Relaxed crystal structures

LiAlO2 (C2/c), relaxed in HSE06:
{"group": "C2/c", "cell": {"a": 5.537, "b": 10.988, "c": 4.877, "beta": 122.91}, "sites": [["Al", "4e", 0, 0.9336, 0.25], ["Al", "4e", 0, 0.1923, 0.25], ["Li", "4e", 0, 0.4436, 0.25], ["Li", "4e", 0, 0.6808, 0.25], ["O", "8f", 0.7867, 0.9364, 0.7884], ["O", "8f", 0.769, 0.1883, 0.7871]]}

NaBa2AlO4 (P213), relaxed in HSE06:
{"group": "P2_13", "cell": {"a": 8.202}, "sites": [["Al", "4a", 0.2699, 0.2699, 0.2699], ["Ba", "4a", 0.9763, 0.9763, 0.9763], ["Ba", "4a", 0.5025, 0.5025, 0.5025], ["Na", "4a", 0.7534, 0.7534, 0.7534], ["O", "4a", 0.1482, 0.1482, 0.1482], ["O", "12b", 0.4786, 0.2531, 0.2158]]}

NaBa2AlO4 (Pnma), relaxed in HSE06:
{"group": "Pnma", "cell": {"a": 7.994, "b": 8.245, "c": 8.265}, "sites": [["Na", "4c", 0.2408, 0.25, 0.0087], ["Ba", "8d", 0.0301, 0.5176, 0.7461], ["Al", "4c", 0.2155, 0.25, 0.4858], ["O", "4c", 0.0082, 0.25, 0.5638], ["O", "4c", 0.2063, 0.25, 0.2711], ["O", "8d", 0.1905, 0.5633, 0.0382]]}

Li2YAlO4 (I-42m), relaxed in HSE06:
{"group": "I-42m", "cell": {"a": 5.023, "c": 6.475}, "sites": [["Al", "2a", 0, 0, 0], ["Y", "2b", 0, 0, 0.5], ["Li", "4d", 0, 0.5, 0.25], ["O", "8i", 0.2111, 0.2111, 0.1448]]}

Li2NdAlO4 (I-42m), relaxed in HSE06:
{"group": "I-42m", "cell": {"a": 5.151, "c": 6.495}, "sites": [["Al", "2a", 0, 0, 0], ["Nd", "2b", 0, 0, 0.5], ["Li", "4d", 0, 0.5, 0.25], ["O", "8i", 0.2012, 0.2012, 0.1526]]}

Li2GdAlO4 (I-42m), relaxed in HSE06:
{"group": "I-42m", "cell": {"a": 5.075, "c": 6.468}, "sites": [["Al", "2a", 0, 0, 0], ["Gd", "2b", 0, 0, 0.5], ["Li", "4d", 0, 0.5, 0.25], ["O", "8i", 0.2069, 0.2069, 0.1485]]}

LiSrZnAlO4 (I-4), relaxed in r2SCAN:
{"group": "I-4", "cell": {"a": 5.256, "c": 6.891}, "sites": [["Al", "2a", 0, 0, 0], ["Sr", "2b", 0, 0, 0.5], ["Zn", "2c", 0, 0.5, 0.25], ["Li", "2d", 0, 0.5, 0.75], ["O", "8g", 0.1894, 0.2013, 0.1474]]}

LiCaZnAlO4 (I-4), relaxed in r2SCAN:
{"group": "I-4", "cell": {"a": 5.101, "c": 6.91}, "sites": [["Al", "2a", 0, 0, 0], ["Ca", "2b", 0, 0, 0.5], ["Zn", "2c", 0, 0.5, 0.25], ["Li", "2d", 0, 0.5, 0.75], ["O", "8g", 0.2041, 0.2089, 0.1384]]}

LiCaZnAlO4 (I-4), relaxed in HSE06:
{"group": "I-4", "cell": {"a": 5.062, "c": 7.141}, "sites": [["Al", "2a", 0, 0, 0], ["Ca", "2b", 0, 0, 0.5], ["Zn", "2c", 0, 0.5, 0.25], ["Li", "2d", 0, 0.5, 0.75], ["O", "8g", 0.2047, 0.2107, 0.1343]]}
